Relaxed surfaces of CaBeMnP2 (P4/nmm)

Miller indices refer to the conventional cell with roughly a = 3.8 Å, c = 11.6 Å. A slab's termination, or an adsorbate's site, needn't be the most stable one. Unless it was free, the lattice is the bulk crystal's, which may come from another functional.

A (001) slab (4 Be, 4 Ca, 4 Mn and 8 P atoms), relaxed in r2SCAN with the first 6 atoms held:
20
Lattice="5.2917 0 0 0 5.2917 0 0 0 27.235" pbc="T T F"
P 1.323 0 12.12
P 3.969 2.646 12.12
Ca 3.969 0 13.779
Ca 1.323 2.646 13.779
P 1.323 0 15.509
P 3.969 2.646 15.509
Ca 1.323 0 8.095
P 3.969 0 9.151
P 1.323 2.646 9.151
Mn 2.652 1.329 10.647
Mn 5.286 1.329 10.647
Mn 2.652 3.963 10.647
Mn 5.286 3.963 10.647
Be 0.057 1.266 16.762
Be 2.589 1.266 16.762
Be 0.057 4.025 16.762
Be 2.589 4.025 16.762
P 3.969 0 18.011
P 1.323 2.646 18.011
Ca 3.969 2.646 18.966

A (103) slab (8 Be, 8 Ca, 8 Mn and 16 P atoms), relaxed in r2SCAN:
40
Lattice="3.7418 0 0 0 16.5897 0 0 0 24.6629" pbc="T T F"
Mn 0.935 2.648 7.257
P 0.935 0.217 7.744
Be 2.806 10.691 7.936
P 2.806 3.838 8.087
P 2.806 8.546 8.088
P 0.935 11.691 8.326
Ca 2.806 14.456 8.377
Ca 0.935 6.276 8.456
Mn 2.806 1.434 8.67
Be 0.935 9.469 8.925
Mn 0.935 0.132 10.132
Be 2.806 8.318 10.305
P 0.935 14.362 10.664
P 2.806 6.126 10.818
Ca 0.935 3.63 10.889
Ca 2.806 11.71 10.955
P 2.806 1.236 11.112
P 0.935 9.233 11.175
Be 0.935 7.087 11.667
Mn 2.806 15.504 11.659
Be 2.806 5.834 12.996
Mn 0.935 14.011 13.003
P 2.806 3.689 13.489
P 0.935 11.689 13.549
Ca 0.935 1.214 13.708
P 0.935 6.795 13.845
Ca 2.806 9.293 13.774
P 2.806 15.153 13.998
Be 0.935 4.604 14.359
Mn 2.806 12.794 14.529
Be 2.806 3.453 15.739
Mn 0.935 11.491 15.991
Ca 2.806 6.647 16.206
P 2.806 1.231 16.34
Ca 0.935 15.059 16.285
P 0.935 4.376 16.576
P 0.935 9.087 16.572
Be 0.935 2.231 16.729
P 2.806 12.707 16.917
Mn 2.806 10.276 17.403

A (001) slab (2 Be, 2 Ca, 2 Mn and 4 P atoms, net moment 0.4 μB), relaxed in r2SCAN with the first 5 atoms held:
10
Lattice="3.7418 0 0 0 3.7418 0 0 0 25.5762" pbc="T T F"
P 0.935 0.935 10.461
Ca 2.806 2.806 12.12
P 0.935 0.935 13.851
Be 2.806 0.935 15.093
Be 0.935 2.806 15.093
P 2.806 2.806 7.638
Mn 2.806 0.935 9.02
Mn 0.935 2.806 9.006
P 2.806 2.806 16.372
Ca 0.935 0.935 17.559

A (104) slab (10 Be, 10 Ca, 10 Mn and 20 P atoms, net moment 0.1 μB), relaxed in r2SCAN with the first 15 atoms held:
50
Lattice="3.7418 0 0 0 19.3191 0 0 0 26.9118" pbc="T T F"
P 0.935 10.683 12.084
Ca 2.806 13.227 12.242
Be 0.935 8.448 12.304
P 0.935 15.725 12.344
Mn 0.935 18.108 12.304
P 2.806 19.04 13.447
Ca 0.935 2.22 13.549
Be 2.806 6.999 13.487
Mn 2.806 16.658 13.487
P 2.806 4.764 13.707
P 0.935 7.784 14.45
Ca 2.806 10.328 14.608
Be 0.935 5.549 14.67
P 0.935 12.826 14.71
Mn 0.935 15.209 14.67
Mn 0.935 4.937 7.277
P 0.935 2.521 7.508
Ca 2.806 0.407 7.83
P 2.806 5.967 8.223
Mn 2.806 3.562 8.646
Ca 0.935 8.162 9.049
P 2.806 10.461 8.961
Be 2.806 12.598 9.076
P 0.935 13.56 9.545
Mn 0.935 1.859 9.833
Be 0.935 11.245 9.914
P 0.935 18.661 9.851
Ca 2.806 16.049 10.133
P 2.806 2.758 10.954
Mn 2.806 0.325 11.1
Be 2.806 9.893 11.125
P 2.806 7.625 11.344
Ca 0.935 5.207 11.392
P 2.806 16.114 15.767
P 2.806 1.987 15.924
Be 2.806 4.217 15.94
Mn 2.806 13.709 15.886
Ca 0.935 18.929 16.079
P 0.935 5.041 16.822
Ca 2.806 7.306 16.798
Be 0.935 2.778 17.052
Mn 0.935 12.195 17.101
P 0.935 9.732 17.377
Ca 0.935 15.766 18.079
Be 2.806 1.226 18.181
P 2.806 13.223 18.227
Mn 2.806 10.783 18.366
P 2.806 18.134 18.477
P 0.935 1.908 19.012
Be 0.935 19.148 18.975

A (105) slab (20 Be, 20 Ca, 20 Mn and 40 P atoms), relaxed in r2SCAN:
100
Lattice="7.4836 0 0 0 22.3436 0 0 0 25.383" pbc="T T F"
P 0.98 2.124 7.719
P 4.642 2.12 7.72
Ca 2.81 22.295 7.68
Mn 1.01 4.511 7.929
Mn 4.615 4.508 7.916
Ca 0.941 11.12 8.185
P 2.806 13.133 8.278
P 6.558 13.134 8.278
Be 2.804 15.198 8.662
Be 6.561 15.198 8.661
Mn 6.552 2.934 8.902
P 6.551 5.435 8.874
Mn 2.812 2.912 9.042
P 2.818 5.34 9.209
P 0.94 16.125 9.196
P 4.683 16.059 9.248
Be 4.682 13.676 9.277
Be 0.94 13.84 9.302
P 0.972 20.858 9.648
P 4.644 20.864 9.651
Mn 0.92 1.065 9.854
Mn 4.699 1.065 9.858
Ca 4.692 7.517 9.949
Ca 2.814 18.341 9.903
Ca 6.544 18.36 9.856
Ca 0.934 7.457 10.007
P 2.78 9.824 10.026
P 6.583 9.836 10.018
Be 2.853 12.153 10.245
Be 6.51 12.159 10.246
Mn 6.553 21.748 10.837
Mn 2.804 21.766 10.913
Be 4.683 10.534 11.022
P 6.552 1.848 11.116
P 2.809 1.807 11.174
Be 0.94 10.515 11.171
P 0.942 12.745 11.356
P 4.679 12.733 11.355
Ca 0.949 4.298 11.643
Ca 4.667 4.328 11.614
Ca 2.799 15.277 11.891
Ca 6.543 15.31 11.883
Mn 0.938 20.142 11.977
Mn 4.675 20.167 11.984
Be 2.785 9.018 12.122
Be 6.576 9.02 12.096
P 6.555 6.772 12.166
P 0.926 17.767 12.227
P 4.683 17.794 12.198
P 2.795 6.797 12.28
P 4.689 9.69 13.101
P 0.929 9.717 13.216
P 2.799 21.039 13.185
P 6.555 21.066 13.156
Be 0.909 7.469 13.285
Be 4.7 7.47 13.26
Mn 2.807 18.665 13.398
Mn 6.544 18.691 13.406
Ca 0.938 1.179 13.499
Ca 4.682 1.212 13.491
Ca 6.535 12.19 13.737
Ca 2.817 12.161 13.766
P 6.542 3.743 14.026
P 2.805 3.755 14.027
Be 6.545 5.973 14.21
P 4.673 14.682 14.207
P 0.93 14.639 14.266
Be 2.802 5.954 14.359
Mn 0.929 17.084 14.545
Mn 4.678 17.066 14.469
Be 0.975 4.329 15.136
Be 4.63 4.334 15.137
P 0.901 6.652 15.363
P 4.704 6.664 15.356
Ca 2.792 8.972 15.432
Ca 6.55 9.032 15.375
Mn 2.783 15.423 15.524
Mn 6.562 15.423 15.528
Ca 0.939 20.472 15.527
Ca 4.669 20.491 15.48
P 2.838 17.968 15.731
P 6.51 17.974 15.735
P 2.802 0.43 16.134
Be 6.544 2.647 16.08
Be 2.802 2.812 16.105
P 6.545 0.363 16.187
P 4.664 11.15 16.168
Mn 4.67 13.577 16.339
P 0.932 11.049 16.516
Mn 0.93 13.552 16.48
Be 0.924 1.291 16.721
Be 4.681 1.29 16.72
P 0.926 3.355 17.105
P 4.678 3.355 17.105
Ca 6.543 5.367 17.196
Mn 2.87 11.98 17.466
Mn 6.47 11.976 17.453
P 2.84 14.368 17.661
P 6.502 14.363 17.662
Ca 4.672 16.536 17.701
